Relaxed surfaces of Ca3GaAs3 (Pnma)

Miller indices refer to the conventional cell with roughly a = 12.2 Å, b = 4.2 Å, c = 13.4 Å. A slab's termination, or an adsorbate's site, needn't be the most stable one. Unless it was free, the lattice is the bulk crystal's, which may come from another functional.

A (100) slab (12 As, 12 Ca and 4 Ga atoms), relaxed in r2SCAN:
28
Lattice="4.1923 0 0 0 13.4191 0 0 0 27.1951" pbc="T T F"
As 3.144 8.4 7.55
Ca 1.048 10.465 7.69
Ca 1.048 6.792 8.779
As 3.144 11.935 9.226
Ga 3.144 9.435 9.778
Ca 3.144 1.459 9.908
As 3.144 4.573 9.89
As 1.048 8.737 11.115
Ga 1.048 4.02 11.251
Ca 1.048 11.922 11.317
As 1.048 1.511 11.82
Ca 3.144 6.697 12.285
Ca 3.144 2.92 13.288
As 1.048 5.069 13.54
As 3.144 11.778 13.655
Ca 1.048 9.629 13.907
Ca 1.048 13.406 14.911
As 3.144 8.22 15.375
Ca 3.144 5.212 15.878
Ga 3.144 10.73 15.944
As 3.144 2.028 16.081
Ca 1.048 8.168 17.288
As 1.048 11.282 17.305
Ga 1.048 2.726 17.417
As 1.048 5.226 17.969
Ca 3.144 0.083 18.416
Ca 3.144 3.755 19.505
As 1.048 1.69 19.645

A (100) slab (12 As, 12 Ca and 4 Ga atoms), relaxed in r2SCAN with the first 10 atoms held:
28
Lattice="4.1923 0 0 0 13.4191 0 0 0 26.9737" pbc="T T F"
Ga 1.048 3.992 11.349
Ca 1.048 11.965 11.378
As 1.048 1.525 11.877
Ca 3.144 6.721 12.386
Ca 3.144 2.888 13.355
As 1.048 5.066 13.619
As 3.144 11.776 13.662
Ca 1.048 9.598 13.927
Ca 1.048 0.011 14.895
As 3.144 8.234 15.405
Ca 1.048 10.123 7.446
As 3.144 8.128 7.515
As 1.048 12.794 8.323
Ca 1.048 6.572 8.864
As 3.144 11.856 9.292
Ga 3.144 9.216 9.701
Ca 3.144 1.432 9.824
As 3.144 4.583 10.026
As 1.048 8.769 11.086
Ca 3.144 5.179 15.895
Ga 3.144 10.774 15.979
As 3.144 1.997 16.17
Ca 1.048 8.157 17.335
As 1.048 11.281 17.333
Ga 1.048 2.396 17.622
As 1.048 5.177 18.027
Ca 3.144 13.301 18.168
Ca 3.144 3.801 19.319

A (100) slab (12 As, 12 Ca and 4 Ga atoms), relaxed in r2SCAN with the first 10 atoms held:
28
Lattice="4.1923 0 0 0 13.4191 0 0 0 26.9737" pbc="T T F"
Ga 1.048 3.992 11.349
Ca 1.048 11.965 11.378
As 1.048 1.525 11.877
Ca 3.144 6.721 12.386
Ca 3.144 2.888 13.355
As 1.048 5.066 13.619
As 3.144 11.776 13.662
Ca 1.048 9.598 13.927
Ca 1.048 0.011 14.895
As 3.144 8.234 15.405
As 3.144 8.133 7.518
Ca 1.048 10.125 7.477
As 1.048 12.904 8.203
Ca 1.048 6.562 8.865
As 3.144 11.911 9.237
Ga 3.144 9.169 9.73
Ca 3.144 1.488 9.826
As 3.144 4.585 10.024
As 1.048 8.767 11.088
Ca 3.144 5.158 15.905
Ga 3.144 10.765 15.975
As 3.144 1.988 16.147
Ca 1.048 8.137 17.337
As 1.048 11.29 17.343
Ga 1.048 2.389 17.615
As 1.048 5.162 18.029
Ca 3.144 13.341 18.2
Ca 3.144 3.78 19.339

A (001) slab (12 As, 12 Ca and 4 Ga atoms), relaxed in r2SCAN:
28
Lattice="4.1923 0 0 0 12.2182 0 0 0 28.4613" pbc="T T F"
Ca 3.144 1.652 7.868
As 1.048 7.232 9.027
As 1.048 3.03 9.09
Ca 3.144 5.336 9.207
As 3.144 11.725 9.591
Ca 3.144 8.892 10.184
Ga 1.048 0.678 10.321
Ca 3.144 2.713 11.444
Ga 1.048 6.841 11.472
As 3.144 5.53 12.27
As 1.048 9.129 12.488
As 1.048 1.28 12.743
Ca 3.144 11.35 12.763
Ca 3.144 7.883 14.154
Ca 1.048 4.335 14.307
Ca 1.048 0.868 15.698
As 3.144 10.938 15.719
As 3.144 3.09 15.973
As 1.048 6.688 16.191
Ga 3.144 5.377 16.989
Ca 1.048 9.505 17.018
Ga 3.144 11.54 18.14
Ca 1.048 3.327 18.277
As 1.048 0.493 18.87
Ca 1.048 6.882 19.255
As 3.144 4.986 19.434
As 3.144 9.188 19.372
Ca 1.048 10.566 20.593

A (101) slab (24 As, 24 Ca and 8 Ga atoms), relaxed in r2SCAN:
56
Lattice="4.1923 0 0 0 18.1482 0 0 0 33.2935" pbc="T T F"
Ca 1.048 5.829 7.445
As 3.144 7.902 7.733
Ca 3.144 17.112 8.447
As 3.144 4.152 8.703
Ca 1.048 9.125 9.256
As 1.048 0.408 9.521
Ga 3.144 6.409 9.711
As 3.144 15.055 10.422
Ca 1.048 3.796 10.621
As 3.144 10.796 10.95
Ca 1.048 12.857 10.949
Ga 1.048 16.47 10.963
As 1.048 6.771 11.223
Ca 3.144 0.576 11.625
Ca 1.048 9.323 12.672
As 3.144 3.106 13.081
As 1.048 17.31 13.291
Ca 3.144 6.151 13.381
Ga 3.144 11.528 13.389
Ca 3.144 15.244 13.557
As 1.048 12.919 13.904
Ga 1.048 3.464 14.486
As 3.144 9.377 14.67
Ca 3.144 0.568 15.103
As 1.048 5.785 15.455
Ca 1.048 10.693 16.297
As 1.048 2.002 16.582
Ca 1.048 14.133 16.601
Ca 3.144 4.015 16.693
As 3.144 16.146 16.711
Ca 3.144 7.455 16.996
As 3.144 12.363 17.839
Ca 1.048 17.58 18.19
As 1.048 8.771 18.623
Ga 3.144 14.685 18.808
As 3.144 5.229 19.389
Ca 1.048 2.905 19.736
Ga 1.048 6.62 19.904
Ca 1.048 11.997 19.913
As 3.144 0.839 20.002
As 1.048 15.043 20.213
Ca 3.144 8.825 20.622
Ca 1.048 17.572 21.668
As 3.144 11.377 22.07
Ga 3.144 1.678 22.33
Ca 3.144 5.291 22.345
As 1.048 7.352 22.344
Ca 3.144 14.352 22.673
As 1.048 3.094 22.871
Ga 1.048 11.739 23.583
As 3.144 17.74 23.773
Ca 3.144 9.023 24.038
As 1.048 13.996 24.591
Ca 1.048 1.036 24.846
As 1.048 10.246 25.56
Ca 3.144 12.319 25.848

A (102) slab (48 As, 48 Ca and 16 Ga atoms), relaxed in r2SCAN:
112
Lattice="8.3847 0 0 0 27.8785 0 0 0 25.3517" pbc="T T F"
Ga 1.024 13.814 7.265
Ga 5.26 13.811 7.265
As 3.076 4.586 7.502
As 7.266 4.597 7.501
As 3.139 12.389 7.689
As 7.331 12.36 7.697
Ca 3.148 15.894 7.659
Ca 7.335 15.981 7.666
Ca 0.971 2.673 7.881
Ca 5.165 2.663 7.881
As 7.137 25.128 7.947
Ca 3.217 21.738 7.972
Ca 7.305 22.091 7.983
As 3.148 18.921 8.25
As 7.364 19.089 8.191
As 4.937 24.104 8.252
Ca 0.986 6.385 8.379
Ca 5.177 6.386 8.368
Ca 1.041 10.536 8.626
Ca 5.223 10.535 8.616
Ca 0.69 27.025 9.23
Ca 5.263 27.001 9.234
As 3.113 8.378 9.408
As 7.311 8.38 9.39
As 3.037 1.174 9.54
Ga 5.269 19.459 9.49
Ga 1.061 19.628 9.531
As 7.242 1.337 9.645
As 1.042 15.407 9.647
As 5.254 15.41 9.668
As 1.115 22.283 9.788
Ga 3.066 3.856 9.87
Ga 7.264 3.921 9.889
As 5.215 22.271 10.045
Ca 3.139 13.515 10.395
Ca 7.346 13.498 10.404
Ca 7.315 24.293 10.918
Ca 7.356 17.136 10.977
Ca 3.144 17.152 10.953
Ca 3.156 24.259 11.006
As 0.992 4.592 11.142
As 5.156 4.588 11.139
Ga 3.12 9.9 11.418
Ga 7.325 9.883 11.409
Ca 1.042 7.576 11.493
Ca 5.214 7.578 11.469
As 1.039 11.314 11.572
As 5.22 11.307 11.553
Ca 3.088 20.864 11.64
Ca 7.419 20.895 11.583
Ca 0.999 1.634 11.805
Ca 5.148 1.615 11.816
As 5.268 19.068 11.943
As 1.057 26.135 11.902
As 1.044 18.975 11.98
As 5.218 26.148 11.959
As 7.316 8.167 13.343
As 3.151 15.342 13.319
As 3.154 8.184 13.405
As 7.359 15.249 13.365
Ca 3.095 4.813 13.501
Ca 7.244 4.819 13.489
Ca 1.132 13.426 13.717
Ca 5.187 13.449 13.667
As 7.327 23.004 13.732
As 3.123 23.01 13.752
Ca 3.12 26.737 13.837
Ca 7.326 26.745 13.811
Ga 1.022 24.421 13.889
Ga 5.228 24.431 13.894
As 3.082 1.846 14.169
As 7.255 1.854 14.162
Ca 5.255 10.056 14.299
Ca 1.071 17.166 14.338
Ca 5.241 17.178 14.342
Ca 1.027 10.026 14.385
Ca 1.038 20.81 14.918
Ca 5.255 20.81 14.889
As 7.313 12.047 15.261
Ga 0.97 2.52 15.419
Ga 5.166 2.583 15.434
As 3.212 12.033 15.515
As 3.144 18.922 15.642
As 0.952 5.104 15.663
As 7.346 18.895 15.651
As 5.134 5.265 15.766
Ga 3.16 14.686 15.769
Ga 7.363 14.863 15.817
As 1.016 25.944 15.895
As 5.215 25.933 15.916
Ca 2.787 7.295 16.077
Ca 7.359 7.316 16.071
Ca 3.138 23.782 16.688
Ca 7.318 23.781 16.679
Ca 3.084 0.053 16.937
Ca 7.269 0.055 16.924
As 7.033 10.214 17.053
As 1.078 15.229 17.111
As 5.24 15.398 17.054
Ca 1.019 12.227 17.321
Ca 5.313 12.581 17.333
Ca 3.066 3.766 17.421
Ca 7.261 3.777 17.426
As 0.849 9.191 17.358
Ca 1.052 18.337 17.638
Ca 5.241 18.424 17.644
As 5.237 21.926 17.603
As 1.041 21.96 17.618
As 0.976 1.839 17.805
As 5.172 1.855 17.803
Ga 3.122 20.505 18.027
Ga 7.355 20.506 18.049
